Relaxed structures from a DFT study of interstitial B at the coincidence interface of RuAl(110) with Si-terminated 3C-SiC(111)

They can include metastable forms and reference structures, such as a clean host or a free molecule. Learned potentials proposed many of the starting structures, and made any amorphous part.

A periodic cell (Al78BC80Ru78Si80), relaxed in r2SCAN with the first 66 atoms held:
317
Lattice="-8.9482 8.4365 0 -5.9655 -12.6547 0 -0.5415 -0.1772 22.9711" pbc="T T T"
Si -8.289 -10.577 20.204
Si -5.266 -9.76 20.234
Si -10.53 -8.459 20.198
Si -4.512 -6.818 20.2
Si -12.781 -6.377 20.186
Si -9.772 -5.571 20.23
Si -6.78 -4.674 20.187
Si -14.988 -4.277 20.176
Si -3.815 -3.89 20.176
Si -11.979 -3.455 20.225
Si -9.026 -2.583 20.207
Si -6.049 -1.75 20.206
Si -3.044 -0.958 20.249
Si -11.249 -0.465 20.199
Si -8.294 0.38 20.213
Si -5.274 1.254 20.211
Si -10.504 2.497 20.154
Si -7.533 3.328 20.23
Si -9.776 5.386 20.202
Si -7.515 -7.658 20.253
C -7.003 -9.369 20.807
C -9.242 -7.257 20.842
C -3.278 -5.556 20.793
C -11.516 -5.171 20.834
C -8.513 -4.281 20.769
C -5.529 -3.414 20.829
C -2.553 -2.675 20.818
C -10.742 -2.168 20.755
C -12.961 -0.067 20.777
C -10.011 0.809 20.804
C -7.011 1.589 20.839
C -9.258 3.713 20.79
C -6.299 4.602 20.774
C -8.579 6.693 20.828
C -6.235 -6.356 20.936
C -13.73 -3.068 20.883
C -7.768 -1.312 20.882
C -4.812 -0.457 20.858
C -1.851 0.372 20.894
C -4.04 2.533 20.858
Ru -6.372 -0.106 22.499
Ru -6.388 -4.475 22.636
Ru -15.377 -4.432 22.608
Ru -3.488 -0.151 22.619
Ru -9.481 -8.559 22.699
Ru -6.478 -8.618 22.744
Ru -3.326 -4.41 22.695
Ru -9.369 -4.341 22.678
Ru -9.439 -0.077 22.74
Al -11.008 1.851 22.734
Al -10.937 -6.439 22.801
Ru -12.351 -4.352 22.76
Al -4.968 -2.362 22.795
Al -2.024 -2.256 22.817
Al -10.909 -2.214 22.808
Al -7.884 -2.237 22.832
Al -7.847 1.945 22.787
Ru -6.439 4.141 22.818
Al -7.944 6.161 22.79
Al -7.885 -10.7 22.891
Al -7.975 -6.51 22.857
Al -4.991 -6.472 22.894
Al -13.923 -2.303 22.874
Ru -12.575 -0.149 22.872
Al -4.851 2.02 22.853
Ru -9.382 3.953 22.886
Al -7.365 -4.185 1.827
Al -4.386 -4.204 1.833
Ru -8.866 -2.088 1.849
Ru -5.877 -2.087 1.83
Al -7.368 0.027 1.85
Al -4.417 0.019 1.845
Ru -5.873 2.128 1.847
Ru -8.899 2.183 1.812
Ru -8.883 6.321 1.831
Ru -5.904 -10.549 1.906
Al -10.317 -8.411 1.9
Al -7.413 -8.41 1.858
Ru -11.858 -6.303 1.894
Ru -8.897 -6.271 1.883
Ru -5.915 -6.305 1.927
Al -13.359 -4.203 1.894
Al -10.403 -4.17 1.903
Ru -11.874 -2.062 1.881
Ru -2.93 -2.063 1.859
Al -10.331 0.018 1.9
Al -1.394 0 1.884
Ru -11.865 2.104 1.897
Ru -2.891 2.096 1.902
Al -4.475 -8.422 1.982
Al -7.349 4.249 1.984
Al -10.453 4.255 1.951
Ru -5.888 0.016 3.948
Al -7.365 -10.548 4.031
Ru -8.86 -8.431 3.982
Ru -5.925 -8.428 4.013
Al -10.368 -6.31 4.001
Al -7.403 -6.302 3.999
Al -4.4 -6.319 4.03
Ru -14.84 -4.218 3.989
Ru -11.878 -4.207 3.987
Ru -8.878 -4.191 3.953
Ru -5.881 -4.193 3.955
Ru -2.94 -4.202 4
Al -13.362 -2.089 4.029
Al -10.38 -2.08 3.971
Al -7.381 -2.085 3.964
Al -4.387 -2.086 3.99
Al -1.425 -2.099 3.998
Ru -11.862 0.019 4.01
Ru -8.867 0.035 3.956
Ru -2.902 0.007 3.981
Al -10.371 2.13 4
Al -7.394 2.135 3.952
Al -4.397 2.118 3.997
Ru -8.9 4.237 3.996
Ru -5.872 4.233 3.986
Al -7.403 6.332 3.989
Al -10.365 -4.203 6.048
Al -7.401 -4.193 6.029
Al -10.36 -8.426 6.067
Al -7.379 -8.436 6.105
Al -4.424 -8.413 6.097
Ru -11.879 -6.301 6.09
Ru -8.869 -6.314 6.093
Ru -5.917 -6.311 6.116
Al -13.37 -4.198 6.106
Al -4.389 -4.21 6.115
Ru -11.857 -2.078 6.136
Ru -8.908 -2.083 6.055
Ru -5.88 -2.106 6.066
Al -10.349 0.041 6.065
Al -7.38 0.016 6.052
Al -4.391 0.001 6.058
Al -1.414 -0.002 6.109
Ru -11.857 2.135 6.143
Ru -8.855 2.148 6.089
Ru -5.908 2.123 6.068
Ru -2.896 2.097 6.105
Al -10.39 4.233 6.125
Al -7.383 4.24 6.052
Ru -8.879 6.331 6.137
Ru -5.887 -10.538 6.164
Ru -2.896 -2.113 6.15
Al -7.418 -2.087 8.046
Al -10.354 -6.318 8.143
Ru -8.884 -4.214 8.13
Ru -5.861 0.001 8.134
Al -4.431 2.121 8.096
Ru -5.918 4.259 8.143
Al -7.395 -10.558 8.248
Ru -8.871 -8.439 8.161
Al -4.482 -6.277 8.209
Ru -14.854 -4.24 8.245
Ru -11.833 -4.187 8.167
Ru -5.952 -4.232 8.158
Al -10.342 -2.081 8.237
Al -4.405 -2.132 8.206
Ru -8.86 0.042 8.168
Ru -2.928 -0.033 8.233
Al -7.359 2.137 8.22
Al -10.24 2.183 8.177
Ru -8.842 4.279 8.219
Ru -5.893 -8.395 8.253
Al -7.419 -6.344 8.257
Ru -2.913 -4.219 8.339
Al -13.336 -2.095 8.284
Al -1.424 -2.102 8.313
Ru -11.845 0.08 8.252
Al -7.375 6.385 8.274
B -11.804 1.435 9.64
Al -10.399 -8.413 10.096
Al -7.442 -8.517 10.195
Al -7.496 -4.269 10.171
Al -13.234 -4.123 10.182
Al -10.298 -4.075 10.194
Al -4.684 -4.057 10.172
Ru -6.071 -2.05 10.216
Al -10.214 -0.07 10.241
Al -7.294 0.121 10.167
Al -10.143 4.305 10.239
Al -7.324 4.265 10.202
Al -4.514 -8.481 10.311
Ru -11.8 -6.297 10.347
Ru -8.727 -2.095 10.309
Al -4.446 -0.134 10.264
Al -1.505 0.019 10.258
Ru -5.72 2.102 10.316
Ru -3.015 2.095 10.341
Ru -5.898 -10.585 10.384
Ru -9.052 -6.3 10.37
Ru -11.806 -2.044 10.451
Ru -8.792 2.093 10.527
Ru -8.807 6.533 10.787
Ru -6.106 -6.328 10.896
Ru -2.905 -2.306 10.856
Ru -3.076 -5.664 10.987
Si -8.302 -10.539 12.6
Si -5.376 -9.777 12.596
Si -12.738 -6.377 12.555
Si -9.758 -5.506 12.578
Si -15.012 -4.178 12.619
Si -12.002 -3.289 12.616
Si -9.051 -2.533 12.636
Si -6.087 -1.664 12.562
Si -11.325 -0.585 12.634
Si -5.361 1.329 12.617
Si -10.391 2.455 12.636
Si -7.621 3.257 12.619
Si -10.575 -8.494 12.667
Si -7.59 -7.585 12.668
Si -4.528 -6.816 12.682
Si -6.803 -4.63 12.693
Si -3.867 -3.787 12.697
Si -3.128 -0.778 12.701
Si -8.343 0.493 12.655
Si -9.812 5.449 12.688
C -6.302 -6.349 13.236
C -11.515 -5.056 13.198
C -2.595 -2.518 13.227
C -8.526 6.734 13.177
C -7.078 -9.279 13.296
C -9.32 -7.207 13.285
C -3.298 -5.501 13.253
C -8.536 -4.237 13.291
C -5.573 -3.37 13.297
C -13.752 -2.985 13.319
C -7.804 -1.24 13.272
C -4.853 -0.391 13.278
C -13.044 -0.074 13.276
C -1.83 0.422 13.289
C -10.088 0.753 13.312
C -4.07 2.512 13.341
C -9.303 3.788 13.343
C -6.352 4.581 13.251
C -10.737 -2.164 13.409
C -7.066 1.657 13.382
Si -3.306 -5.528 15.149
Si -11.522 -5.087 15.125
Si -8.54 6.713 15.139
Si -7.065 -9.298 15.179
Si -9.297 -7.207 15.182
Si -6.295 -6.366 15.177
Si -8.541 -4.244 15.175
Si -5.568 -3.392 15.177
Si -13.763 -2.985 15.182
Si -2.6 -2.545 15.175
Si -10.765 -2.152 15.235
Si -7.802 -1.272 15.168
Si -4.834 -0.418 15.169
Si -13.023 -0.054 15.171
Si -1.833 0.409 15.178
Si -10.052 0.782 15.188
Si -7.056 1.66 15.218
Si -4.066 2.509 15.206
Si -9.298 3.767 15.199
Si -6.321 4.596 15.153
C -6.551 -10.994 15.801
C -8.783 -8.885 15.831
C -5.802 -8.053 15.799
C -11.038 -6.782 15.77
C -8.03 -5.947 15.785
C -5.047 -5.101 15.761
C -13.265 -4.689 15.768
C -10.273 -3.856 15.822
C -7.293 -2.978 15.796
C -4.319 -2.124 15.787
C -12.514 -1.734 15.819
C -1.33 -1.303 15.766
C -9.522 -0.885 15.835
C -6.55 -0.031 15.832
C -3.563 0.808 15.818
C -11.784 1.222 15.785
C -8.806 2.067 15.808
C -5.805 2.925 15.82
C -11.042 4.194 15.775
C -8.047 5.029 15.786
Si -6.547 -10.997 17.688
Si -8.78 -8.885 17.713
Si -5.792 -8.064 17.703
Si -11.031 -6.79 17.673
Si -8.029 -5.956 17.692
Si -5.049 -5.112 17.664
Si -13.26 -4.688 17.669
Si -10.272 -3.852 17.707
Si -7.29 -2.988 17.684
Si -4.313 -2.146 17.687
Si -12.505 -1.735 17.7
Si -1.33 -1.317 17.683
Si -9.522 -0.883 17.7
Si -6.545 -0.031 17.709
Si -3.561 0.806 17.704
Si -11.77 1.211 17.675
Si -8.785 2.059 17.688
Si -5.798 2.926 17.695
Si -11.033 4.176 17.672
Si -8.042 5.012 17.684
C -8.278 -10.592 18.323
C -5.287 -9.766 18.323
C -10.517 -8.469 18.303
C -7.512 -7.631 18.341
C -4.552 -6.795 18.306
C -12.773 -6.374 18.296
C -9.77 -5.549 18.321
C -6.775 -4.692 18.292
C -15.005 -4.263 18.293
C -3.817 -3.843 18.282
C -12.017 -3.44 18.315
C -9.01 -2.58 18.316
C -6.039 -1.728 18.322
C -3.064 -0.896 18.336
C -11.255 -0.47 18.297
C -8.277 0.372 18.325
C -5.286 1.234 18.326
C -10.525 2.478 18.276
C -7.533 3.314 18.314
C -9.777 5.427 18.295

A periodic cell (Al78BC80Ru78Si80), relaxed in r2SCAN with the first 66 atoms held:
317
Lattice="-8.9482 8.4365 0 -5.9655 -12.6547 0 -0.5415 -0.1772 22.9711" pbc="T T T"
Si -8.289 -10.577 20.204
Si -5.266 -9.76 20.234
Si -10.53 -8.459 20.198
Si -4.512 -6.818 20.2
Si -12.781 -6.377 20.186
Si -9.772 -5.571 20.23
Si -6.78 -4.674 20.187
Si -14.988 -4.277 20.176
Si -3.815 -3.89 20.176
Si -11.979 -3.455 20.225
Si -9.026 -2.583 20.207
Si -6.049 -1.75 20.206
Si -3.044 -0.958 20.249
Si -11.249 -0.465 20.199
Si -8.294 0.38 20.213
Si -5.274 1.254 20.211
Si -10.504 2.497 20.154
Si -7.533 3.328 20.23
Si -9.776 5.386 20.202
Si -7.515 -7.658 20.253
C -7.003 -9.369 20.807
C -9.242 -7.257 20.842
C -3.278 -5.556 20.793
C -11.516 -5.171 20.834
C -8.513 -4.281 20.769
C -5.529 -3.414 20.829
C -2.553 -2.675 20.818
C -10.742 -2.168 20.755
C -12.961 -0.067 20.777
C -10.011 0.809 20.804
C -7.011 1.589 20.839
C -9.258 3.713 20.79
C -6.299 4.602 20.774
C -8.579 6.693 20.828
C -6.235 -6.356 20.936
C -13.73 -3.068 20.883
C -7.768 -1.312 20.882
C -4.812 -0.457 20.858
C -1.851 0.372 20.894
C -4.04 2.533 20.858
Ru -6.372 -0.106 22.499
Ru -6.388 -4.475 22.636
Ru -15.377 -4.432 22.608
Ru -3.488 -0.151 22.619
Ru -9.481 -8.559 22.699
Ru -6.478 -8.618 22.744
Ru -3.326 -4.41 22.695
Ru -9.369 -4.341 22.678
Ru -9.439 -0.077 22.74
Al -11.008 1.851 22.734
Al -10.937 -6.439 22.801
Ru -12.351 -4.352 22.76
Al -4.968 -2.362 22.795
Al -2.024 -2.256 22.817
Al -10.909 -2.214 22.808
Al -7.884 -2.237 22.832
Al -7.847 1.945 22.787
Ru -6.439 4.141 22.818
Al -7.944 6.161 22.79
Al -7.885 -10.7 22.891
Al -7.975 -6.51 22.857
Al -4.991 -6.472 22.894
Al -13.923 -2.303 22.874
Ru -12.575 -0.149 22.872
Al -4.851 2.02 22.853
Ru -9.382 3.953 22.886
Al -7.364 -4.184 1.828
Al -4.382 -4.204 1.835
Ru -5.875 -2.086 1.833
Al -4.415 0.018 1.848
Ru -8.892 2.18 1.822
Ru -8.878 6.319 1.834
Ru -5.9 -10.548 1.907
Al -10.316 -8.413 1.906
Al -7.409 -8.411 1.862
Ru -11.853 -6.306 1.895
Ru -8.892 -6.272 1.889
Ru -5.911 -6.303 1.929
Al -13.35 -4.204 1.896
Al -10.396 -4.172 1.907
Ru -11.864 -2.06 1.885
Ru -8.864 -2.086 1.859
Ru -2.926 -2.065 1.862
Al -10.323 0.02 1.905
Al -7.368 0.027 1.857
Al -1.39 -0.001 1.885
Ru -11.86 2.105 1.902
Ru -5.873 2.127 1.853
Ru -2.89 2.096 1.904
Al -4.471 -8.421 1.984
Al -7.343 4.246 1.99
Al -10.444 4.253 1.953
Al -7.365 -10.546 4.03
Ru -8.854 -8.424 3.987
Ru -5.913 -8.427 4.018
Al -10.362 -6.307 4.006
Al -7.386 -6.302 4.009
Al -4.395 -6.314 4.034
Ru -14.829 -4.215 3.986
Ru -11.864 -4.203 3.993
Ru -8.863 -4.187 3.965
Ru -5.878 -4.193 3.956
Ru -2.929 -4.202 4.002
Al -13.338 -2.087 4.016
Al -10.368 -2.08 3.994
Al -7.372 -2.081 3.98
Al -4.388 -2.087 3.994
Al -1.409 -2.099 3.996
Ru -11.848 0.03 4.013
Ru -8.863 0.035 3.975
Ru -5.884 0.017 3.956
Ru -2.898 0.005 3.981
Al -10.357 2.133 4.009
Al -7.391 2.132 3.986
Al -4.395 2.12 4.002
Ru -8.883 4.233 4.005
Ru -5.867 4.232 4
Al -7.391 6.334 3.993
Al -10.357 -4.198 6.05
Al -7.372 -4.192 6.047
Ru -5.854 -10.534 6.133
Al -10.35 -8.426 6.081
Al -7.365 -8.435 6.105
Al -4.391 -8.407 6.107
Ru -11.864 -6.313 6.103
Ru -8.851 -6.309 6.098
Ru -5.89 -6.313 6.139
Al -13.347 -4.204 6.096
Al -4.391 -4.206 6.107
Ru -11.85 -2.078 6.14
Ru -8.879 -2.081 6.09
Ru -5.872 -2.103 6.09
Ru -2.881 -2.106 6.135
Al -10.359 0.029 6.1
Al -7.371 0.02 6.074
Al -4.388 0.003 6.061
Al -1.389 0.004 6.093
Ru -8.877 2.139 6.137
Ru -5.889 2.121 6.097
Ru -2.896 2.101 6.105
Al -10.362 4.235 6.116
Al -7.373 4.225 6.084
Ru -8.86 6.328 6.141
Ru -11.842 2.145 6.15
Ru -8.874 -4.205 8.125
Al -7.384 -2.092 8.133
Al -7.314 -10.548 8.164
Ru -8.851 -8.447 8.161
Ru -5.867 -8.383 8.235
Al -10.335 -6.329 8.153
Ru -14.813 -4.247 8.225
Ru -11.821 -4.203 8.166
Ru -5.913 -4.244 8.184
Al -10.372 -2.053 8.227
Al -4.371 -2.14 8.22
Ru -8.861 0.043 8.194
Ru -5.845 -0.009 8.156
Ru -2.891 -0.034 8.2
Ru -11.857 0.084 8.24
Al -7.365 2.121 8.223
Al -4.407 2.098 8.17
Ru -5.887 4.224 8.189
Ru -8.84 4.255 8.241
Al -7.399 -6.332 8.268
Al -4.399 -6.295 8.287
Ru -2.879 -4.195 8.268
Al -13.306 -2.079 8.28
Al -1.39 -2.11 8.316
Al -10.338 2.144 8.318
Al -7.354 6.351 8.287
Al -4.489 -4.218 10.15
Al -10.347 -8.465 10.154
Al -7.402 -8.474 10.178
Al -7.494 -4.198 10.17
Al -13.229 -4.131 10.185
Al -10.296 -4.094 10.186
Al -4.381 -0.126 10.226
Al -7.283 -0.002 10.192
Al -1.43 -0.017 10.224
Al -10.376 0.075 10.23
Al -10.238 4.195 10.226
Al -7.326 4.26 10.211
Al -4.414 -8.446 10.275
Ru -8.834 -2.059 10.286
Ru -5.944 -2.121 10.257
Ru -2.852 2.057 10.277
Ru -5.881 -10.556 10.364
Ru -11.762 -6.32 10.37
Ru -9.012 -6.308 10.371
Ru -5.765 2.025 10.391
Ru -11.794 -2.059 10.455
Ru -8.749 2.065 10.54
Ru -11.941 2.203 10.631
Ru -6.034 -6.27 10.778
Ru -8.794 6.5 10.761
Ru -2.878 -2.317 10.86
B -4.204 2.599 11.716
Si -8.223 -10.557 12.547
Si -12.759 -6.37 12.549
Si -10.419 2.408 12.532
Si -5.372 -9.765 12.576
Si -7.624 -7.554 12.624
Si -4.524 -6.819 12.599
Si -9.75 -5.5 12.574
Si -15.013 -4.183 12.609
Si -3.868 -3.776 12.65
Si -12.011 -3.293 12.617
Si -9.055 -2.533 12.618
Si -6.094 -1.67 12.569
Si -11.337 -0.578 12.635
Si -8.379 0.486 12.649
Si -7.64 3.254 12.619
Si -10.626 -8.322 12.72
Si -6.795 -4.625 12.669
Si -3.134 -0.771 12.687
Si -5.512 1.245 12.668
Si -9.826 5.441 12.661
C -3.297 -5.503 13.136
C -6.305 -6.348 13.2
C -11.522 -5.058 13.196
C -2.605 -2.511 13.216
C -8.546 6.732 13.172
C -7.089 -9.255 13.274
C -9.319 -7.176 13.347
C -8.531 -4.23 13.283
C -5.568 -3.367 13.295
C -13.763 -2.981 13.313
C -7.809 -1.24 13.265
C -4.86 -0.391 13.295
C -13.058 -0.068 13.269
C -1.836 0.421 13.288
C -10.107 0.746 13.316
C -4.104 2.521 13.319
C -9.341 3.767 13.301
C -6.398 4.593 13.284
C -10.745 -2.166 13.403
C -7.131 1.661 13.428
Si -3.313 -5.535 15.106
Si -11.53 -5.087 15.124
Si -8.552 6.712 15.132
Si -7.075 -9.292 15.161
Si -9.303 -7.194 15.211
Si -6.3 -6.366 15.151
Si -8.544 -4.241 15.168
Si -5.572 -3.391 15.17
Si -13.772 -2.983 15.176
Si -2.608 -2.544 15.161
Si -10.773 -2.152 15.229
Si -7.81 -1.274 15.165
Si -4.842 -0.42 15.184
Si -13.038 -0.055 15.157
Si -1.838 0.412 15.173
Si -10.063 0.78 15.183
Si -4.087 2.514 15.193
Si -9.32 3.758 15.172
Si -6.342 4.601 15.172
Si -7.084 1.661 15.251
C -5.049 -5.104 15.737
C -6.561 -10.988 15.793
C -8.799 -8.889 15.818
C -5.814 -8.051 15.79
C -11.051 -6.78 15.782
C -8.029 -5.94 15.79
C -13.275 -4.69 15.763
C -10.277 -3.856 15.818
C -7.296 -2.977 15.793
C -4.324 -2.124 15.785
C -12.523 -1.733 15.813
C -1.341 -1.302 15.76
C -9.529 -0.886 15.831
C -6.56 -0.031 15.838
C -3.572 0.819 15.806
C -11.796 1.222 15.77
C -8.828 2.069 15.816
C -5.816 2.924 15.818
C -11.057 4.19 15.752
C -8.071 5.024 15.781
Si -6.552 -10.994 17.683
Si -8.787 -8.888 17.709
Si -5.799 -8.063 17.695
Si -11.039 -6.788 17.68
Si -8.029 -5.952 17.692
Si -5.05 -5.115 17.652
Si -13.266 -4.688 17.666
Si -10.275 -3.852 17.704
Si -7.293 -2.988 17.682
Si -4.317 -2.146 17.686
Si -12.511 -1.734 17.695
Si -1.336 -1.317 17.679
Si -9.527 -0.884 17.697
Si -6.552 -0.032 17.714
Si -3.566 0.811 17.701
Si -11.778 1.213 17.666
Si -8.798 2.061 17.692
Si -5.803 2.926 17.698
Si -11.042 4.173 17.661
Si -8.055 5.01 17.681
C -8.282 -10.591 18.322
C -5.292 -9.765 18.32
C -10.522 -8.469 18.302
C -7.519 -7.632 18.336
C -4.557 -6.795 18.301
C -12.783 -6.375 18.295
C -9.773 -5.548 18.322
C -6.774 -4.691 18.29
C -15.011 -4.261 18.289
C -3.821 -3.844 18.277
C -12.021 -3.44 18.312
C -9.013 -2.58 18.314
C -6.042 -1.729 18.322
C -3.069 -0.893 18.331
C -11.26 -0.468 18.292
C -8.283 0.373 18.325
C -5.291 1.235 18.326
C -10.535 2.479 18.275
C -7.539 3.314 18.311
C -9.788 5.426 18.291
